Relaxed structures: I-42d ZnSnSb2(101) on P42/mnm ZnF2(100)

2 cells of ZnSnSb2(101) on 6 of ZnF2(100), with [010] along [001]; the film is strained by −0.3% and −0.4% in the plane and +0.4% along its normal. The learned potential PET-MAD placed the film on the substrate, for up to three pairs of terminations. DFT then relaxed up to 6 Å on each side of the interface, with the rest of the substrate held and the rest of the film rigid, and the same atoms of each slab alone.

The interface (96 F, 32 Sb, 16 Sn and 64 Zn atoms), relaxed in r2SCAN+rVV10:
208
Lattice="6.264 0 0 0 14.0489 0 0 0 56" pbc="T T F"
F 3.129 1.724 7.007
F 6.261 1.724 7.007
F 3.129 6.407 7.007
F 6.261 6.407 7.007
F 3.129 11.091 7.007
F 6.261 11.091 7.007
Zn 1.564 2.306 7.981
Zn 4.696 2.306 7.981
Zn 1.564 6.989 7.981
Zn 4.696 6.989 7.981
Zn 1.564 11.672 7.981
Zn 4.696 11.672 7.981
F 3.131 3.37 8.857
F 6.263 3.37 8.857
F 3.131 8.053 8.857
F 6.263 8.053 8.857
F 3.131 12.736 8.857
F 6.263 12.736 8.857
F 1.568 0.973 9.471
F 4.699 0.973 9.471
F 1.568 5.656 9.471
F 4.699 5.656 9.471
F 1.568 10.339 9.471
F 4.699 10.339 9.471
Zn 0.001 0.006 10.356
Zn 3.133 0.006 10.356
Zn 0.001 4.689 10.356
Zn 3.133 4.689 10.356
Zn 0.001 9.372 10.356
Zn 3.133 9.372 10.356
F 1.568 3.747 11.259
F 4.7 3.747 11.259
F 1.568 8.43 11.259
F 4.7 8.43 11.259
F 1.568 13.113 11.259
F 4.7 13.113 11.259
F 0 1.41 11.794
F 3.132 1.41 11.794
F 0 6.093 11.794
F 3.132 6.093 11.794
F 0 10.775 11.794
F 3.132 10.775 11.794
Zn 1.566 2.341 12.7
Zn 4.698 2.341 12.7
Zn 1.566 7.024 12.7
Zn 4.698 7.024 12.7
Zn 1.566 11.707 12.7
Zn 4.698 11.707 12.7
F 0 3.265 13.624
F 3.132 3.265 13.624
F 0 7.948 13.624
F 3.132 7.948 13.624
F 0 12.631 13.624
F 3.132 12.631 13.624
F 1.566 0.923 14.118
F 4.698 0.923 14.118
F 1.566 5.606 14.118
F 4.698 5.606 14.118
F 1.566 10.289 14.118
F 4.698 10.289 14.118
Zn 0 0 15.042
Zn 3.132 0 15.042
Zn 0 4.683 15.042
Zn 3.132 4.683 15.042
Zn 0 9.366 15.042
Zn 3.132 9.366 15.042
F 1.566 3.759 15.965
F 4.698 3.759 15.965
F 1.566 8.443 15.965
F 4.698 8.443 15.965
F 1.566 13.125 15.965
F 4.698 13.125 15.965
F 0 1.418 16.46
F 3.132 1.418 16.46
F 0 6.101 16.46
F 3.132 6.101 16.46
F 0 10.784 16.46
F 3.132 10.784 16.46
Zn 1.566 2.341 17.383
Zn 4.698 2.341 17.383
Zn 1.566 7.024 17.383
Zn 4.698 7.024 17.383
Zn 1.566 11.707 17.383
Zn 4.698 11.707 17.383
F 0 3.265 18.307
F 3.132 3.265 18.307
F 0 7.948 18.307
F 3.132 7.948 18.307
F 0 12.631 18.307
F 3.132 12.631 18.307
F 1.566 0.923 18.801
F 4.698 0.923 18.801
F 1.566 5.606 18.801
F 4.698 5.606 18.801
F 1.566 10.289 18.801
F 4.698 10.289 18.801
Zn 0 0 19.725
Zn 3.132 0 19.725
Zn 0 4.683 19.725
Zn 3.132 4.683 19.725
Zn 0 9.366 19.725
Zn 3.132 9.366 19.725
F 4.702 8.403 20.539
F 1.561 3.726 20.647
F 4.698 3.739 20.647
F 1.555 8.421 20.573
F 1.566 13.122 20.657
F 4.707 13.125 20.668
F 0.002 1.405 21.196
F 3.13 1.399 21.205
F 3.109 6.042 21.171
F 6.254 6.057 21.167
F 0.008 10.772 21.188
F 3.15 10.775 21.165
Zn 4.695 7.035 22.002
Zn 1.558 2.353 22.087
Zn 4.696 2.356 22.069
Zn 1.512 7.108 22.065
Zn 1.582 11.677 22.094
Zn 4.717 11.677 22.114
F 3.144 8.046 22.718
F 6.186 8.09 22.834
F 3.147 12.717 22.938
F 3.126 3.294 23.038
F 6.248 3.31 23.03
F 0.034 12.686 23.019
F 1.52 5.69 23.462
F 1.577 1.038 23.614
F 4.738 1.091 23.623
F 4.658 5.692 23.554
F 1.661 10.398 23.612
F 4.644 10.398 23.633
Zn 3.104 9.176 24.341
Zn 6.22 4.747 24.398
Zn 3.049 4.753 24.378
Zn 3.219 14.04 24.369
Zn 0.038 14.032 24.473
Zn 6.229 9.304 24.599
F 1.541 8.119 24.878
F 4.612 8.3 25.154
F 4.731 13.386 25.409
F 1.496 4.222 25.453
F 4.61 4.222 25.541
F 1.702 13.517 25.503
Sb 0.4 10.685 26.895
Zn 1.189 13.132 27.548
Zn 4.455 3.716 27.577
Sb 2.477 8.778 27.638
Sb 6.209 1.523 27.765
Sn 1.96 3.439 28.56
Sn 4.518 10.441 28.761
Sb 6.118 5.29 29.172
Sb 3.025 12.757 29.378
Sn 1.315 7.653 30.004
Sn 4.779 0.773 30.141
Sb 6.12 9.843 30.997
Sb 3.084 2.799 31.056
Zn 4.719 4.829 31.403
Zn 1.567 11.837 31.413
Sb 3.17 6.907 32.087
Sb 0.139 13.885 32.226
Zn 1.474 1.972 32.898
Zn 4.606 8.997 32.898
Sb 6.162 4.002 33.454
Sb 3.03 11.027 33.454
Sn 1.467 6.185 34.31
Sn 4.599 13.209 34.31
Sb 2.861 1.267 35.019
Sb 5.994 8.292 35.019
Sn 4.603 3.373 35.722
Sn 1.471 10.398 35.722
Sb 3.031 5.552 36.579
Sb 6.162 12.577 36.579
Zn 1.47 0.557 37.133
Zn 4.602 7.582 37.133
Sb 0.067 2.661 37.843
Sb 3.199 9.686 37.843
Zn 1.474 4.767 38.547
Zn 4.606 11.792 38.547
Sb 6.162 6.797 39.102
Sb 3.03 13.821 39.102
Sn 4.599 1.955 39.959
Sn 1.467 8.98 39.959
Sb 2.861 4.062 40.668
Sb 5.994 11.087 40.668
Sn 4.603 6.168 41.371
Sn 1.471 13.193 41.371
Sb 6.162 1.323 42.228
Sb 3.031 8.347 42.228
Zn 1.47 3.352 42.782
Zn 4.602 10.377 42.782
Sb 0.067 5.456 43.492
Sb 3.199 12.481 43.492
Zn 1.431 7.602 44.166
Zn 4.693 0.48 44.251
Sb 3.05 2.531 44.637
Sb 6.121 9.588 44.775
Sn 4.463 4.758 45.549
Sn 1.62 11.628 45.684
Sb 2.738 6.911 46.336
Sb 6.258 13.851 46.302
Sn 1.604 2.048 46.992
Sn 4.812 8.773 47.187
Zn 0.342 6.661 47.639
Sb 5.774 3.854 47.917
Zn 4.263 13.451 47.932
Sb 3.07 11.055 48.06
Sb 3.684 1.848 48.933

The strained slab of I-42d ZnSnSb2(101) alone (32 Sb, 16 Sn and 16 Zn atoms), relaxed in r2SCAN+rVV10:
64
Lattice="6.264 0 0 0 14.0489 0 0 0 35.84" pbc="T T F"
Sb 0.392 10.737 6.79
Sb 2.459 8.853 7.621
Sb 6.167 1.469 7.946
Zn 1.03 13.031 7.857
Zn 4.412 3.645 8.02
Sn 1.863 3.408 8.752
Sn 4.574 10.488 8.752
Sb 6.114 5.338 9.346
Sb 3.019 12.728 9.534
Sn 1.369 7.729 10.031
Sn 4.754 0.74 10.328
Sb 6.072 9.823 11.061
Sb 3.095 2.815 11.212
Zn 1.532 11.787 11.537
Zn 4.702 4.876 11.56
Sb 3.141 6.94 12.194
Sb 0.158 13.872 12.374
Zn 1.47 1.98 13.023
Zn 4.602 9.005 13.023
Sb 6.157 4.01 13.578
Sb 3.025 11.034 13.578
Sn 1.462 6.193 14.435
Sn 4.594 13.217 14.435
Sb 2.857 1.275 15.144
Sb 5.989 8.3 15.144
Sn 4.599 3.381 15.847
Sn 1.467 10.405 15.847
Sb 3.026 5.56 16.704
Sb 6.158 12.584 16.704
Zn 1.466 0.565 17.258
Zn 4.598 7.589 17.258
Sb 0.062 2.669 17.968
Sb 3.194 9.694 17.968
Zn 1.47 4.775 18.671
Zn 4.602 11.799 18.671
Sb 6.157 6.805 19.227
Sb 3.025 13.829 19.227
Sn 4.594 1.963 20.084
Sn 1.462 8.988 20.084
Sb 2.857 4.07 20.792
Sb 5.989 11.095 20.792
Sn 4.599 6.176 21.496
Sn 1.467 13.2 21.496
Sb 6.158 1.33 22.353
Sb 3.026 8.355 22.353
Zn 1.466 3.36 22.907
Zn 4.598 10.384 22.907
Sb 0.062 5.464 23.616
Sb 3.194 12.489 23.616
Zn 1.427 7.61 24.291
Zn 4.688 0.488 24.375
Sb 3.045 2.539 24.762
Sb 6.117 9.596 24.899
Sn 4.459 4.765 25.674
Sn 1.616 11.635 25.809
Sb 6.254 13.859 26.426
Sb 2.734 6.919 26.461
Sn 1.6 2.056 27.117
Sn 4.807 8.78 27.311
Zn 0.337 6.669 27.764
Sb 5.769 3.862 28.041
Zn 4.259 13.458 28.056
Sb 3.066 11.063 28.185
Sb 3.679 1.856 29.058

The interface (96 F, 32 Sb, 16 Sn and 64 Zn atoms), relaxed in r2SCAN+rVV10:
208
Lattice="6.264 0 0 0 14.0489 0 0 0 56" pbc="T T F"
F 3.129 1.724 6.767
F 6.261 1.724 6.767
F 3.129 6.407 6.767
F 6.261 6.407 6.767
F 3.129 11.091 6.767
F 6.261 11.091 6.767
Zn 1.564 2.306 7.741
Zn 4.696 2.306 7.741
Zn 1.564 6.989 7.741
Zn 4.696 6.989 7.741
Zn 1.564 11.672 7.741
Zn 4.696 11.672 7.741
F 3.131 3.37 8.617
F 6.263 3.37 8.617
F 3.131 8.053 8.617
F 6.263 8.053 8.617
F 3.131 12.736 8.617
F 6.263 12.736 8.617
F 1.568 0.973 9.231
F 4.699 0.973 9.231
F 1.568 5.656 9.231
F 4.699 5.656 9.231
F 1.568 10.339 9.231
F 4.699 10.339 9.231
Zn 0.001 0.006 10.116
Zn 3.133 0.006 10.116
Zn 0.001 4.689 10.116
Zn 3.133 4.689 10.116
Zn 0.001 9.372 10.116
Zn 3.133 9.372 10.116
F 1.568 3.747 11.019
F 4.7 3.747 11.019
F 1.568 8.43 11.019
F 4.7 8.43 11.019
F 1.568 13.113 11.019
F 4.7 13.113 11.019
F 0 1.41 11.554
F 3.132 1.41 11.554
F 0 6.093 11.554
F 3.132 6.093 11.554
F 0 10.775 11.554
F 3.132 10.775 11.554
Zn 1.566 2.341 12.46
Zn 4.698 2.341 12.46
Zn 1.566 7.024 12.46
Zn 4.698 7.024 12.46
Zn 1.566 11.707 12.46
Zn 4.698 11.707 12.46
F 0 3.265 13.384
F 3.132 3.265 13.384
F 0 7.948 13.384
F 3.132 7.948 13.384
F 0 12.631 13.384
F 3.132 12.631 13.384
F 1.566 0.923 13.878
F 4.698 0.923 13.878
F 1.566 5.606 13.878
F 4.698 5.606 13.878
F 1.566 10.289 13.878
F 4.698 10.289 13.878
Zn 0 0 14.802
Zn 3.132 0 14.802
Zn 0 4.683 14.802
Zn 3.132 4.683 14.802
Zn 0 9.366 14.802
Zn 3.132 9.366 14.802
F 1.566 3.759 15.725
F 4.698 3.759 15.725
F 1.566 8.443 15.725
F 4.698 8.443 15.725
F 1.566 13.125 15.725
F 4.698 13.125 15.725
F 0 1.418 16.22
F 3.132 1.418 16.22
F 0 6.101 16.22
F 3.132 6.101 16.22
F 0 10.784 16.22
F 3.132 10.784 16.22
Zn 1.566 2.341 17.143
Zn 4.698 2.341 17.143
Zn 1.566 7.024 17.143
Zn 4.698 7.024 17.143
Zn 1.566 11.707 17.143
Zn 4.698 11.707 17.143
F 0 3.265 18.067
F 3.132 3.265 18.067
F 0 7.948 18.067
F 3.132 7.948 18.067
F 0 12.631 18.067
F 3.132 12.631 18.067
F 1.566 0.923 18.561
F 4.698 0.923 18.561
F 1.566 5.606 18.561
F 4.698 5.606 18.561
F 1.566 10.289 18.561
F 4.698 10.289 18.561
Zn 0 0 19.485
Zn 3.132 0 19.485
Zn 0 4.683 19.485
Zn 3.132 4.683 19.485
Zn 0 9.366 19.485
Zn 3.132 9.366 19.485
F 1.572 3.763 20.406
F 4.695 3.759 20.408
F 1.57 8.421 20.391
F 4.695 8.42 20.393
F 1.571 13.104 20.353
F 4.685 13.1 20.351
F 3.137 1.423 20.923
F 6.257 1.426 20.898
F 3.143 6.091 20.935
F 6.254 10.732 20.919
F 3.121 10.752 20.919
F 0.003 6.078 20.954
Zn 1.572 2.346 21.822
Zn 4.701 2.332 21.838
Zn 4.7 7.04 21.84
Zn 1.577 7.055 21.829
Zn 1.573 11.715 21.811
Zn 4.656 11.709 21.81
F 6.239 12.687 22.518
F 0.003 3.346 22.695
F 3.146 8.003 22.749
F 3.111 12.744 22.672
F 3.148 3.311 22.771
F 0 7.981 22.762
F 1.472 1.005 23.259
F 4.743 1.02 23.337
F 1.621 5.747 23.329
F 1.565 10.388 23.301
F 4.686 10.386 23.312
F 4.699 5.721 23.375
Zn 6.226 13.927 24.025
Zn 0.071 4.708 24.111
Zn 3.175 4.644 24.243
Zn 3.131 9.354 24.226
Zn 6.263 9.377 24.204
Zn 3.028 14.04 24.283
F 1.416 13.044 24.916
F 4.71 12.978 24.893
F 1.569 4.105 25.184
F 4.843 4.092 25.232
F 1.558 8.821 25.221
F 4.707 8.812 25.236
Sb 3.149 1.544 26.459
Zn 4.809 13.729 26.909
Zn 4.434 3.633 27.413
Sb 3.03 5.839 27.549
Sb 0.353 12.235 27.859
Sn 1.616 0.61 28.601
Sn 4.512 7.702 28.999
Sb 3.013 10.012 28.972
Sb 6.192 2.832 29.19
Sn 1.699 4.911 29.89
Sn 4.814 11.949 30.021
Sb 3.285 0.146 30.835
Sb 0.242 7.141 30.843
Zn 1.819 9.239 31.258
Zn 4.848 2.188 31.354
Sb 3.434 4.28 32.045
Sb 0.328 11.267 32.088
Zn 4.85 6.375 32.762
Zn 1.717 13.399 32.762
Sb 0.141 1.38 33.318
Sb 3.273 8.405 33.318
Sn 1.71 3.563 34.175
Sn 4.842 10.587 34.175
Sb 6.237 5.67 34.883
Sb 3.105 12.695 34.883
Sn 4.847 0.751 35.587
Sn 1.714 7.776 35.587
Sb 3.274 2.93 36.444
Sb 0.142 9.955 36.444
Zn 4.845 4.96 36.998
Zn 1.713 11.984 36.998
Sb 0.31 0.04 37.708
Sb 3.442 7.064 37.708
Zn 1.717 2.145 38.411
Zn 4.85 9.17 38.411
Sb 0.141 4.175 38.967
Sb 3.273 11.2 38.967
Sn 1.71 6.358 39.824
Sn 4.842 13.382 39.824
Sb 3.105 1.441 40.532
Sb 6.237 8.465 40.532
Sn 4.847 3.546 41.236
Sn 1.714 10.571 41.236
Sb 3.274 5.725 42.092
Sb 0.142 12.75 42.092
Zn 1.713 0.73 42.647
Zn 4.845 7.755 42.647
Sb 0.31 2.835 43.356
Sb 3.442 9.859 43.356
Zn 1.689 4.959 44.029
Zn 4.956 11.867 44.141
Sb 3.377 13.975 44.522
Sb 0.148 6.994 44.598
Sn 4.835 2.146 45.496
Sn 1.695 9.2 45.483
Sb 3.078 4.253 46.125
Sb 6.142 11.164 46.42
Sn 1.384 13.468 46.363
Sn 4.826 6.366 46.866
Sb 3.413 8.693 47.697
Sb 6.228 1.319 47.828
Zn 1.167 3.656 47.813
Zn 1.66 7.039 48.505
Sb 6.114 5.437 49.207

The strained slab of I-42d ZnSnSb2(101) alone (32 Sb, 16 Sn and 16 Zn atoms), relaxed in r2SCAN+rVV10:
64
Lattice="6.264 0 0 0 14.0489 0 0 0 36" pbc="T T F"
Sb 2.948 1.68 6.476
Zn 4.741 0.068 7.172
Zn 4.265 3.44 7.903
Sb 3.049 5.769 7.873
Sb 0.244 12.477 7.994
Sn 1.677 0.747 8.82
Sb 2.99 10.024 9.276
Sn 4.427 7.675 9.373
Sb 6.185 2.844 9.567
Sn 1.664 4.954 10.214
Sn 4.817 11.989 10.232
Sb 3.252 0.139 11.097
Sb 0.223 7.195 11.162
Zn 1.805 9.289 11.568
Zn 4.796 2.172 11.679
Sb 3.406 4.29 12.348
Sb 0.29 11.305 12.351
Zn 4.826 6.387 13.054
Zn 1.694 13.411 13.054
Sb 0.117 1.392 13.61
Sb 3.249 8.417 13.61
Sn 1.686 3.575 14.466
Sn 4.818 10.599 14.466
Sb 6.213 5.682 15.175
Sb 3.081 12.706 15.175
Sn 4.823 0.763 15.878
Sn 1.691 7.788 15.878
Sb 3.25 2.942 16.735
Sb 0.118 9.967 16.735
Zn 4.821 4.972 17.289
Zn 1.689 11.996 17.289
Sb 0.286 0.052 17.999
Sb 3.418 7.076 17.999
Zn 1.694 2.157 18.703
Zn 4.826 9.182 18.703
Sb 0.117 4.187 19.258
Sb 3.249 11.212 19.258
Sn 1.686 6.37 20.115
Sn 4.818 13.394 20.115
Sb 3.081 1.452 20.824
Sb 6.213 8.477 20.824
Sn 4.823 3.558 21.527
Sn 1.691 10.583 21.527
Sb 3.25 5.737 22.384
Sb 0.118 12.762 22.384
Zn 1.689 0.742 22.938
Zn 4.821 7.767 22.938
Sb 0.286 2.846 23.648
Sb 3.418 9.871 23.648
Zn 1.665 4.971 24.32
Zn 4.932 11.879 24.433
Sb 3.354 13.987 24.813
Sb 0.125 7.006 24.889
Sn 4.811 2.158 25.788
Sn 1.671 9.212 25.774
Sb 3.054 4.265 26.416
Sb 6.118 11.176 26.711
Sn 1.36 13.48 26.654
Sn 4.802 6.378 27.158
Sb 3.389 8.705 27.988
Sb 6.204 1.331 28.119
Zn 1.143 3.668 28.105
Zn 1.637 7.051 28.797
Sb 6.09 5.449 29.498
